Relaxed structures from a DFT study of interstitial H in a stack of orthorhombic Hf0.5Zr0.5O2 between W(001) electrodes with 6.0 more O per nm²

They can include metastable forms and reference structures, such as a clean host or a free molecule. Learned potentials proposed many of the starting structures, and made any amorphous part.

A periodic cell (HHf30O136W78Zr30), relaxed in r2SCAN:
275
Lattice="11.3919 0 0 0.3881 11.6729 0 0.3466 0.543 26.3883" pbc="T T T"
W 9.307 4.957 0.007
W 6.726 6.878 0.036
W 11.191 7.609 -0.002
W 4.103 8.743 0.042
W 8.521 9.459 0.023
W 9.964 0.416 0.135
W 3.002 1.529 0.1
W 0.456 3.207 0.077
W 2.313 5.933 0.073
W 7.065 4.582 1.54
W 1.923 8.211 1.549
W 6.319 9.15 1.547
W 7.761 0.086 1.584
W 0.767 0.948 1.579
W 5.214 1.99 1.568
W 9.592 2.703 1.599
W 2.654 3.758 1.582
W 11.437 5.421 1.604
W 4.489 6.48 1.573
W 8.931 7.217 1.574
W 10.719 9.878 1.567
W 3.778 10.966 1.576
W 6.702 6.847 3.142
W 9.971 0.521 3.206
W 3.015 1.478 3.19
W 7.416 2.342 3.174
W 0.425 3.217 3.202
W 4.858 4.171 3.15
W 9.246 5.007 3.169
W 2.268 5.949 3.174
W 11.097 7.712 3.168
W 4.131 8.669 3.158
W 8.54 9.519 3.162
W 1.553 10.431 3.167
W 5.97 11.36 3.156
W 4.482 6.394 4.635
W 0.805 1.002 4.719
W 5.232 1.906 4.727
W 9.616 2.781 4.736
W 2.643 3.696 4.671
W 7.048 4.572 4.699
W 11.443 5.477 4.717
W 8.884 7.277 4.688
W 1.917 8.189 4.66
W 6.333 9.089 4.679
W 10.745 9.985 4.698
W 3.78 10.896 4.666
W 7.782 0.098 4.754
W 6.651 6.808 6.249
W 9.951 0.616 6.336
W 3.051 1.412 6.321
W 7.4 2.338 6.345
W 4.838 4.153 6.3
W 9.229 5.018 6.288
W 2.257 5.929 6.275
W 11.079 7.74 6.266
W 4.106 8.622 6.288
W 8.596 9.553 6.31
W 1.604 10.432 6.282
W 5.988 11.271 6.304
W 0.447 3.279 6.36
W 4.439 6.415 7.633
W 2.675 3.688 7.685
W 3.804 10.813 7.715
W 0.77 0.985 7.804
W 8.759 7.216 7.796
W 1.749 8.03 7.764
W 6.419 9.051 7.778
W 10.834 10.106 7.773
W 5.381 1.84 7.902
W 7.128 4.621 7.894
W 9.686 2.935 7.956
W 11.3 5.732 7.955
W 8.172 11.527 8.122
O 6.201 0.731 9.296
O 8.39 3.861 9.341
O 9.867 6.42 9.304
O 11.815 11.424 9.348
O 8.881 1.064 9.521
O 1.687 1.776 9.48
O 2.758 4.266 9.508
O 4.263 6.677 9.533
O 7.738 7.848 9.476
O 10.626 9.064 9.466
O 5.515 9.296 9.502
O 3.36 10.67 9.607
O 4.876 2.843 9.824
O 6.344 5.202 9.752
O 1.789 8.144 9.752
O 10.671 3.006 9.862
O 0.623 5.575 9.918
O 8.274 10.488 9.963
Zr 3.694 8.526 10.377
Zr 8.121 5.918 10.474
Zr 1.078 3.675 10.604
Zr 4.438 4.88 10.594
Zr 11.349 7.453 10.616
Zr 10.205 10.807 10.577
Zr 2.127 11.854 10.756
Zr 8.919 2.475 10.927
Zr 7.031 9.171 10.944
Zr 5.267 1.321 11.055
O 6.244 11.136 11.84
O 7.095 1.924 11.857
O 8.263 4.358 11.932
O 9.804 6.529 11.894
O 3.686 6.67 11.885
O 5.179 8.776 11.941
O 2.774 9.64 11.942
O 3.446 0.547 11.992
O 1.253 1.955 12.013
O 2.883 4.111 11.971
O 10.673 9.091 11.955
O 0.646 11.237 11.968
O 7.291 7.28 12.076
O 9.232 0.401 12.233
O 5.6 5.057 12.414
O 0.463 4.683 12.456
O 1.115 7.417 12.488
O 10.055 2.738 12.634
O 8.176 9.718 12.597
O 4.879 2.474 12.757
Hf 2.143 5.782 13.144
Hf 5.344 7 13.147
Hf 4.523 10.424 13.056
Hf 9.969 4.739 13.214
Hf 9.204 8.072 13.223
Hf 7.83 11.697 13.182
Hf 11.08 1.102 13.321
Hf 2.902 2.406 13.276
Hf 6.626 3.519 13.263
Hf 1.091 9.429 13.252
O 2.901 10.564 14.263
O 7.259 1.745 14.414
O 3.664 6.559 14.434
O 5.085 8.828 14.418
O 11.821 11.02 14.43
O 6.011 11.264 14.363
O 1.231 1.814 14.539
O 2.761 4.04 14.525
O 8.149 4.264 14.478
O 9.659 6.382 14.472
O 10.601 8.813 14.497
O 6.09 6.14 14.919
O 7.864 8.132 14.91
O 9.91 1.15 15.045
O 3.655 1.391 15.016
O 10.591 3.823 15.037
O 1.024 5.805 14.967
O 8.472 10.838 14.966
O 5.541 3.518 15.09
O 1.647 8.468 15.055
Zr 5.568 1.461 15.719
Zr 6.781 9.69 15.687
Zr 8.876 2.709 15.762
Zr 1.059 3.777 15.819
Zr 4.371 5.036 15.78
Zr 7.951 6.122 15.76
Zr 11.339 7.303 15.782
Zr 3.523 8.488 15.816
Zr 10.332 10.749 15.806
Zr 2.481 11.911 15.85
H 4.102 10.541 16.138
O 7.349 1.929 17.004
O 8.228 4.442 17.031
O 9.771 6.602 17.02
O 3.752 6.793 17.026
O 5.399 8.822 17.038
O 10.673 9.084 17.036
O 0.832 11.256 16.983
O 6.22 11.44 16.965
O 1.359 2.109 17.078
O 2.879 4.295 17.105
O 8.035 9.736 17.442
O 4.904 2.406 17.535
O 10.057 2.741 17.54
O 5.571 5.08 17.52
O 0.43 4.79 17.551
O 7.36 7.072 17.553
O 1.066 7.37 17.58
O 2.853 9.364 17.603
O 9.802 11.775 17.578
O 3.061 0.426 17.707
Hf 4.587 10.466 18.19
Hf 11.148 1.165 18.278
Hf 6.624 3.494 18.265
Hf 9.912 4.754 18.292
Hf 5.453 7.063 18.319
Hf 9.039 8.159 18.275
Hf 0.944 9.407 18.286
Hf 7.877 11.742 18.252
Hf 3.025 2.44 18.367
Hf 2.13 5.828 18.371
O 7.26 1.749 19.541
O 0.701 11.082 19.512
O 6.095 11.235 19.49
O 1.221 1.892 19.648
O 8.143 4.235 19.562
O 9.651 6.422 19.571
O 3.672 6.537 19.612
O 5.166 8.748 19.555
O 10.558 8.921 19.552
O 2.699 4.059 19.689
O 9.978 1.185 20.027
O 5.454 3.511 19.98
O 10.608 3.836 20.029
O 7.895 8.18 20.032
O 1.619 8.476 20.026
O 3.448 10.49 20.03
O 8.522 10.815 20.002
O 3.689 1.486 20.116
O 0.99 5.827 20.12
O 6.103 6.14 20.075
Zr 5.595 1.441 20.789
Zr 8.914 2.71 20.83
Zr 11.3 7.391 20.823
Zr 3.48 8.492 20.84
Zr 6.831 9.717 20.841
Zr 10.388 10.821 20.763
Zr 2.425 12.004 20.83
Zr 4.41 4.974 20.909
Zr 7.956 6.161 20.865
Zr 1.003 3.789 20.984
O 0.831 11.244 22.035
O 8.253 4.48 22.142
O 5.311 8.987 22.134
O 10.669 9.195 22.121
O 6.22 11.481 22.082
O 7.42 1.96 22.183
O 9.812 6.654 22.159
O 3.749 6.827 22.223
O 1.406 2.098 22.3
O 2.913 4.309 22.337
O 4.996 2.568 22.432
O 10.288 2.9 22.431
O 5.717 5.154 22.512
O 1.176 7.582 22.479
O 8.114 9.834 22.533
O 9.818 11.971 22.477
O 0.479 4.989 22.648
O 7.37 7.267 22.588
O 2.859 9.536 22.564
O 3.617 12.093 22.595
Hf 11.099 1.166 23.221
Hf 2.129 6.051 23.343
Hf 0.947 9.562 23.31
Hf 3.235 2.368 23.371
Hf 6.658 3.533 23.376
Hf 9.933 4.816 23.365
Hf 5.512 7.089 23.368
Hf 9.117 8.235 23.425
Hf 4.609 10.481 23.419
Hf 7.906 11.776 23.382
O 10.826 8.766 24.626
O 6.253 11.023 24.593
O 0.943 11.302 24.586
O 8.288 3.866 24.69
O 9.336 6.368 24.655
O 5.012 8.607 24.667
O 5.173 3.779 24.752
O 3.642 5.944 24.82
O 4.132 1.29 24.92
O 6.982 1.648 24.866
O 10.251 1.804 24.879
O 9.099 11.038 24.86
O 2.077 2.96 25.011
O 6.323 6.21 25.03
O 1.435 7.185 25.023
O 11.018 4.525 25.099
O 7.966 8.624 25.084
O 3.273 10.304 25.067
W 5.203 4.858 26.298
W 6.273 12.039 26.282
W 7.768 2.883 26.362
W 1.905 10.93 26.381

A periodic cell (HHf30O136W78Zr30), relaxed in r2SCAN:
275
Lattice="11.3919 0 0 0.3881 11.6729 0 0.3466 0.543 26.3883" pbc="T T T"
W 9.311 4.977 0.027
W 6.725 6.893 0.046
W 11.221 7.645 0.007
W 8.511 9.482 0.038
W 1.548 10.392 0.001
W 9.952 0.435 0.129
W 2.992 1.537 0.111
W 0.457 3.225 0.087
W 2.319 5.949 0.082
W 4.091 8.759 0.056
W 7.063 4.601 1.54
W 6.309 9.168 1.549
W 7.751 0.109 1.583
W 0.758 0.963 1.579
W 5.206 2.012 1.564
W 9.587 2.718 1.6
W 2.646 3.77 1.582
W 11.435 5.445 1.605
W 4.488 6.492 1.568
W 8.926 7.241 1.572
W 1.921 8.228 1.562
W 10.711 9.901 1.569
W 3.767 10.98 1.582
W 4.854 4.189 3.148
W 6.699 6.865 3.144
W 9.962 0.538 3.209
W 3.007 1.494 3.194
W 7.407 2.361 3.178
W 0.42 3.235 3.201
W 9.241 5.026 3.17
W 2.267 5.969 3.178
W 11.093 7.731 3.17
W 4.125 8.687 3.164
W 8.532 9.54 3.164
W 1.544 10.45 3.173
W 5.96 11.379 3.161
W 4.479 6.414 4.635
W 0.797 1.022 4.721
W 5.223 1.926 4.731
W 9.607 2.797 4.733
W 2.639 3.714 4.667
W 7.043 4.593 4.698
W 11.44 5.495 4.715
W 8.881 7.297 4.687
W 1.911 8.209 4.668
W 6.324 9.108 4.678
W 10.737 10.004 4.698
W 3.771 10.916 4.674
W 7.768 0.115 4.756
W 9.94 0.635 6.337
W 3.042 1.435 6.332
W 4.835 4.176 6.3
W 9.22 5.034 6.285
W 2.259 5.962 6.279
W 6.651 6.831 6.256
W 11.075 7.755 6.27
W 4.101 8.645 6.294
W 8.582 9.565 6.307
W 1.599 10.449 6.288
W 5.962 11.286 6.316
W 7.391 2.35 6.35
W 0.444 3.298 6.351
W 4.436 6.437 7.635
W 2.673 3.724 7.666
W 3.762 10.809 7.741
W 0.764 0.989 7.794
W 8.75 7.231 7.804
W 1.731 8.06 7.793
W 6.396 9.091 7.765
W 10.813 10.109 7.755
W 5.38 1.863 7.913
W 9.681 2.965 7.931
W 7.104 4.638 7.881
W 11.31 5.73 7.926
W 8.142 11.52 8.118
O 6.168 0.714 9.304
O 8.387 3.858 9.344
O 9.869 6.371 9.277
O 11.817 11.425 9.338
O 10.594 9.06 9.445
O 1.69 1.763 9.502
O 2.762 4.238 9.515
O 4.232 6.689 9.546
O 5.519 9.246 9.511
O 8.856 1.011 9.56
O 7.792 7.805 9.554
O 3.375 10.62 9.695
O 6.326 5.202 9.75
O 1.773 8.197 9.81
O 4.881 2.841 9.883
O 10.666 2.975 9.853
O 0.63 5.538 9.923
O 8.227 10.468 9.979
Zr 8.128 5.876 10.448
Zr 3.687 8.503 10.426
Zr 11.331 7.402 10.537
Zr 10.174 10.806 10.519
Zr 1.074 3.648 10.584
Zr 4.435 4.866 10.576
Zr 2.112 11.841 10.733
Zr 8.904 2.47 10.892
Zr 7.024 9.135 10.948
Zr 5.253 1.28 11.063
O 7.1 1.873 11.855
O 8.243 4.323 11.938
O 9.795 6.468 11.876
O 3.677 6.661 11.909
O 10.611 9.022 11.921
O 6.224 11.109 11.892
O 0.611 11.169 11.932
O 1.246 1.916 12.016
O 2.891 4.092 11.984
O 5.18 8.76 11.959
O 3.418 0.508 12.067
O 7.296 7.246 12.131
O 2.789 9.63 12.203
O 9.258 0.345 12.268
O 5.589 5.017 12.415
O 1.077 7.355 12.44
O 0.474 4.638 12.476
O 10.051 2.713 12.613
O 8.151 9.684 12.634
O 4.9 2.425 12.791
Hf 2.141 5.756 13.14
Hf 5.364 6.965 13.144
Hf 0.934 9.324 13.138
Hf 4.556 10.396 13.126
Hf 11.076 1.08 13.246
Hf 6.645 3.497 13.24
Hf 9.971 4.715 13.197
Hf 9.166 8.015 13.193
Hf 7.85 11.665 13.175
Hf 2.918 2.407 13.268
O 7.311 1.727 14.401
O 5.176 8.731 14.418
O 0.704 11.03 14.447
O 6.069 11.247 14.404
O 1.204 1.863 14.519
O 8.163 4.242 14.476
O 9.69 6.37 14.463
O 3.665 6.531 14.454
O 10.585 8.863 14.462
O 2.774 4.032 14.554
O 3.391 10.475 14.844
O 6.1 6.096 14.926
O 7.908 8.093 14.935
O 1.645 8.437 14.928
O 9.973 1.106 15.011
O 3.637 1.389 15.001
O 10.592 3.806 15.039
O 1.023 5.792 14.975
O 8.518 10.824 14.993
O 5.563 3.486 15.092
Zr 5.593 1.437 15.643
Zr 8.898 2.679 15.745
Zr 3.506 8.408 15.73
Zr 6.833 9.653 15.691
Zr 2.327 11.974 15.717
Zr 1.054 3.794 15.833
Zr 4.381 5 15.788
Zr 7.964 6.092 15.755
Zr 11.341 7.318 15.752
Zr 10.399 10.76 15.774
O 7.334 1.893 16.985
O 8.242 4.408 17.024
O 9.785 6.6 17.018
O 5.345 8.864 16.996
O 10.708 9.095 17.016
O 0.847 11.293 17.009
O 6.166 11.403 16.977
O 1.408 2.1 17.096
O 3.774 6.772 17.05
O 2.882 4.315 17.16
H 4.042 0.884 17.416
O 2.88 9.484 17.435
O 4.828 2.311 17.493
O 10.083 2.718 17.506
O 5.585 5.026 17.51
O 7.345 7.064 17.531
O 1.125 7.387 17.497
O 8.019 9.704 17.459
O 9.795 11.756 17.537
O 0.43 4.795 17.56
O 3.61 12.011 17.558
Hf 7.876 11.703 18.242
Hf 11.141 1.16 18.302
Hf 6.628 3.441 18.256
Hf 9.911 4.736 18.294
Hf 5.457 6.998 18.321
Hf 9.05 8.138 18.282
Hf 0.992 9.409 18.256
Hf 4.664 10.312 18.325
Hf 2.121 5.857 18.403
Hf 2.964 2.541 18.46
O 7.225 1.702 19.539
O 10.583 8.878 19.54
O 0.682 11.044 19.514
O 6.128 11.146 19.539
O 1.252 1.824 19.648
O 8.139 4.16 19.551
O 3.685 6.448 19.649
O 9.617 6.389 19.571
O 5.119 8.659 19.566
O 2.638 4.043 19.763
O 5.381 3.478 19.893
O 1.677 8.408 19.92
O 9.964 1.177 20
O 3.717 1.404 20.035
O 10.622 3.798 19.993
O 6.129 6.079 20.043
O 7.885 8.167 20.008
O 3.412 10.448 19.995
O 8.562 10.788 19.979
O 0.943 5.826 20.113
Zr 5.59 1.421 20.806
Zr 11.308 7.396 20.838
Zr 10.4 10.818 20.782
Zr 8.928 2.693 20.855
Zr 7.946 6.154 20.888
Zr 3.442 8.459 20.91
Zr 6.912 9.687 20.936
Zr 2.464 11.982 20.88
Zr 4.441 4.921 20.96
Zr 0.932 3.807 21.091
O 0.84 11.274 22.042
O 8.298 4.483 22.135
O 5.315 9.038 22.145
O 10.726 9.205 22.122
O 6.288 11.508 22.107
O 7.417 2.005 22.193
O 9.822 6.686 22.162
O 1.464 2.106 22.322
O 4.982 2.673 22.335
O 3.806 6.839 22.257
O 10.4 2.954 22.379
O 2.91 4.355 22.383
O 1.297 7.636 22.403
O 5.795 5.191 22.494
O 7.378 7.345 22.548
O 2.876 9.627 22.535
O 8.201 9.878 22.537
O 9.838 12.053 22.453
O 3.326 0.47 22.56
O 0.48 5.075 22.669
Hf 11.136 1.193 23.246
Hf 0.979 9.597 23.345
Hf 3.292 2.423 23.416
Hf 6.665 3.552 23.417
Hf 9.927 4.855 23.4
Hf 2.162 6.093 23.37
Hf 5.548 7.124 23.393
Hf 7.948 11.836 23.427
Hf 9.162 8.255 23.463
Hf 4.645 10.523 23.464
O 10.854 8.788 24.61
O 6.308 11.04 24.599
O 0.953 11.342 24.572
O 5.072 3.776 24.683
O 8.295 3.913 24.681
O 9.349 6.406 24.652
O 5.035 8.637 24.671
O 6.981 1.704 24.843
O 3.667 5.974 24.833
O 4.14 1.268 24.921
O 10.229 1.833 24.862
O 9.152 11.069 24.868
O 2.075 2.967 25.014
O 6.343 6.205 25.019
O 1.458 7.238 25.006
O 11.019 4.544 25.104
O 7.974 8.646 25.079
O 3.26 10.305 25.055
W 5.187 4.856 26.278
W 6.257 12.051 26.302
W 7.758 2.928 26.381

A periodic cell (HHf30O136W78Zr30), relaxed in r2SCAN:
275
Lattice="11.3919 0 0 0.3881 11.6729 0 0.3466 0.543 26.3883" pbc="T T T"
W 9.305 4.971 0.019
W 6.721 6.892 0.042
W 11.222 7.638 0.004
W 8.506 9.48 0.041
W 9.942 0.427 0.124
W 2.985 1.531 0.118
W 0.454 3.219 0.088
W 2.316 5.94 0.081
W 4.085 8.752 0.055
W 7.057 4.601 1.539
W 6.303 9.165 1.549
W 7.744 0.106 1.584
W 0.75 0.956 1.578
W 5.201 2.011 1.566
W 9.582 2.714 1.598
W 2.64 3.765 1.583
W 11.429 5.439 1.603
W 4.484 6.488 1.566
W 8.921 7.236 1.569
W 1.915 8.222 1.56
W 10.706 9.896 1.568
W 3.76 10.973 1.582
W 4.848 4.187 3.147
W 6.693 6.862 3.142
W 9.955 0.534 3.207
W 3 1.49 3.194
W 7.401 2.359 3.178
W 0.413 3.23 3.201
W 9.235 5.023 3.167
W 2.261 5.965 3.177
W 11.086 7.727 3.168
W 4.119 8.683 3.163
W 8.525 9.537 3.163
W 1.537 10.445 3.172
W 5.952 11.376 3.161
W 4.473 6.411 4.633
W 0.79 1.018 4.719
W 5.216 1.923 4.731
W 9.6 2.795 4.732
W 2.632 3.711 4.667
W 7.037 4.591 4.697
W 11.433 5.492 4.714
W 8.874 7.295 4.685
W 1.904 8.206 4.667
W 6.317 9.105 4.677
W 10.729 10 4.697
W 3.764 10.912 4.674
W 7.761 0.113 4.756
W 9.932 0.633 6.335
W 3.035 1.432 6.33
W 0.436 3.295 6.35
W 4.828 4.174 6.299
W 9.213 5.033 6.284
W 2.252 5.96 6.278
W 6.644 6.829 6.255
W 11.067 7.753 6.269
W 4.094 8.643 6.294
W 8.574 9.563 6.306
W 1.59 10.446 6.288
W 5.954 11.283 6.315
W 7.383 2.348 6.35
W 4.429 6.435 7.634
W 2.666 3.722 7.664
W 3.755 10.806 7.74
W 0.755 0.987 7.791
W 8.74 7.231 7.804
W 1.723 8.06 7.793
W 6.39 9.09 7.769
W 10.803 10.108 7.754
W 5.371 1.862 7.914
W 9.674 2.964 7.929
W 7.095 4.638 7.879
W 11.301 5.73 7.925
W 8.129 11.518 8.119
O 6.156 0.71 9.306
O 8.377 3.861 9.342
O 9.859 6.37 9.277
O 11.805 11.427 9.336
O 10.582 9.062 9.446
O 1.683 1.762 9.495
O 2.755 4.238 9.511
O 4.222 6.689 9.544
O 5.511 9.245 9.515
O 8.841 1.012 9.561
O 7.781 7.807 9.554
O 6.316 5.202 9.749
O 3.367 10.621 9.696
O 1.763 8.198 9.81
O 4.874 2.838 9.88
O 10.653 2.971 9.852
O 0.621 5.54 9.921
O 8.215 10.467 9.982
Zr 8.117 5.877 10.45
Zr 3.678 8.502 10.427
Zr 11.319 7.403 10.535
Zr 10.161 10.808 10.519
Zr 1.062 3.649 10.576
Zr 4.428 4.865 10.574
Zr 2.102 11.842 10.729
Zr 8.883 2.475 10.887
Zr 7.015 9.137 10.954
Zr 5.241 1.278 11.065
O 7.088 1.869 11.867
O 8.227 4.325 11.939
O 9.785 6.469 11.876
O 3.667 6.661 11.906
O 10.597 9.023 11.921
O 6.211 11.112 11.905
O 0.599 11.168 11.927
O 1.23 1.917 12.002
O 2.875 4.094 11.973
O 5.17 8.76 11.961
O 3.403 0.507 12.072
O 7.288 7.247 12.131
O 2.78 9.629 12.209
O 9.241 0.338 12.273
O 5.575 5.015 12.419
O 1.066 7.357 12.44
O 0.462 4.638 12.472
O 10.032 2.715 12.608
O 8.132 9.685 12.648
O 4.88 2.433 12.779
Hf 2.132 5.755 13.136
Hf 5.353 6.964 13.144
Hf 0.925 9.32 13.134
Hf 4.551 10.393 13.134
Hf 11.053 1.081 13.229
Hf 9.96 4.715 13.196
Hf 9.157 8.017 13.193
Hf 7.831 11.674 13.194
Hf 2.904 2.417 13.252
Hf 6.626 3.489 13.253
O 7.277 1.722 14.424
O 5.165 8.729 14.421
O 0.699 11.039 14.439
O 6.056 11.238 14.424
O 1.182 1.882 14.492
O 2.765 4.037 14.539
O 8.153 4.237 14.478
O 9.681 6.37 14.461
O 3.657 6.532 14.452
O 10.58 8.865 14.462
O 6.1 6.097 14.921
O 7.904 8.092 14.939
O 1.639 8.444 14.933
O 3.384 10.48 14.855
O 9.966 1.104 15.007
O 3.613 1.399 15.015
O 10.582 3.807 15.038
O 1.016 5.794 14.968
O 8.516 10.825 15.005
O 5.546 3.481 15.095
Zr 5.546 1.435 15.712
Zr 8.886 2.675 15.743
Zr 11.337 7.313 15.749
Zr 3.498 8.413 15.741
Zr 6.835 9.648 15.688
Zr 2.294 11.992 15.662
Zr 1.05 3.794 15.826
Zr 4.382 5.004 15.782
Zr 7.961 6.089 15.758
Zr 10.395 10.76 15.778
O 7.348 1.883 17
O 8.246 4.405 17.026
O 9.789 6.594 17.017
O 3.775 6.767 17.047
O 5.354 8.862 16.992
O 10.705 9.088 17.013
O 0.863 11.287 17.008
O 6.145 11.4 17.004
O 1.408 2.096 17.075
O 2.892 4.298 17.137
O 4.876 2.355 17.514
O 10.083 2.715 17.502
O 5.6 5.038 17.506
O 7.355 7.069 17.533
O 1.13 7.37 17.496
O 2.896 9.465 17.463
O 8.021 9.709 17.463
O 9.811 11.75 17.543
O 0.44 4.79 17.554
O 3.467 11.981 17.641
H 2.68 11.616 18.073
Hf 11.141 1.171 18.307
Hf 6.641 3.449 18.259
Hf 9.922 4.733 18.291
Hf 5.463 7.003 18.316
Hf 9.058 8.137 18.281
Hf 0.989 9.375 18.256
Hf 4.727 10.335 18.318
Hf 7.891 11.705 18.252
Hf 3.036 2.488 18.405
Hf 2.144 5.831 18.392
O 7.257 1.705 19.548
O 10.601 8.865 19.538
O 0.702 11.031 19.499
O 1.286 1.791 19.638
O 8.165 4.171 19.557
O 9.64 6.386 19.571
O 3.701 6.456 19.639
O 5.145 8.678 19.557
O 6.165 11.146 19.555
O 2.674 4.02 19.727
O 5.431 3.488 19.92
O 1.691 8.409 19.929
O 9.986 1.176 20.007
O 3.751 1.409 20.045
O 10.654 3.785 19.981
O 6.144 6.093 20.04
O 7.911 8.168 20.013
O 3.437 10.472 19.977
O 8.591 10.785 19.981
O 0.977 5.818 20.11
Zr 5.618 1.428 20.815
Zr 11.331 7.386 20.84
Zr 10.429 10.816 20.778
Zr 8.946 2.699 20.857
Zr 4.456 4.928 20.947
Zr 7.964 6.154 20.882
Zr 3.468 8.476 20.893
Zr 2.499 11.986 20.917
Zr 6.943 9.685 20.952
Zr 0.978 3.797 21.06
O 0.852 11.283 22.04
O 8.313 4.489 22.139
O 5.33 9.044 22.144
O 10.744 9.206 22.117
O 6.314 11.511 22.114
O 7.443 2.014 22.203
O 9.839 6.686 22.16
O 3.817 6.852 22.249
O 1.489 2.111 22.322
O 5.01 2.667 22.349
O 10.409 2.954 22.381
O 2.932 4.357 22.367
O 1.307 7.641 22.413
O 5.805 5.196 22.49
O 7.392 7.352 22.542
O 2.887 9.653 22.505
O 9.856 12.05 22.455
O 3.356 0.482 22.582
O 8.222 9.881 22.551
O 0.501 5.069 22.65
Hf 11.149 1.201 23.245
Hf 0.993 9.601 23.34
Hf 3.322 2.437 23.431
Hf 6.678 3.56 23.42
Hf 9.953 4.855 23.39
Hf 2.174 6.092 23.362
Hf 5.562 7.126 23.383
Hf 7.969 11.846 23.433
Hf 9.18 8.252 23.464
Hf 4.665 10.52 23.473
O 9.364 6.407 24.646
O 10.867 8.792 24.605
O 6.325 11.04 24.601
O 0.959 11.343 24.57
O 5.061 3.774 24.672
O 8.306 3.923 24.693
O 5.044 8.635 24.67
O 6.987 1.713 24.842
O 3.666 5.967 24.834
O 4.157 1.264 24.938
O 10.24 1.837 24.861
O 9.171 11.086 24.884
O 2.081 2.96 25.017
O 6.344 6.201 25.013
O 1.457 7.223 25.005
O 3.256 10.293 25.046
O 11.029 4.541 25.098
O 7.983 8.646 25.076
W 5.184 4.854 26.272
W 6.247 12.052 26.303
W 7.755 2.932 26.382
W 1.891 10.929 26.385
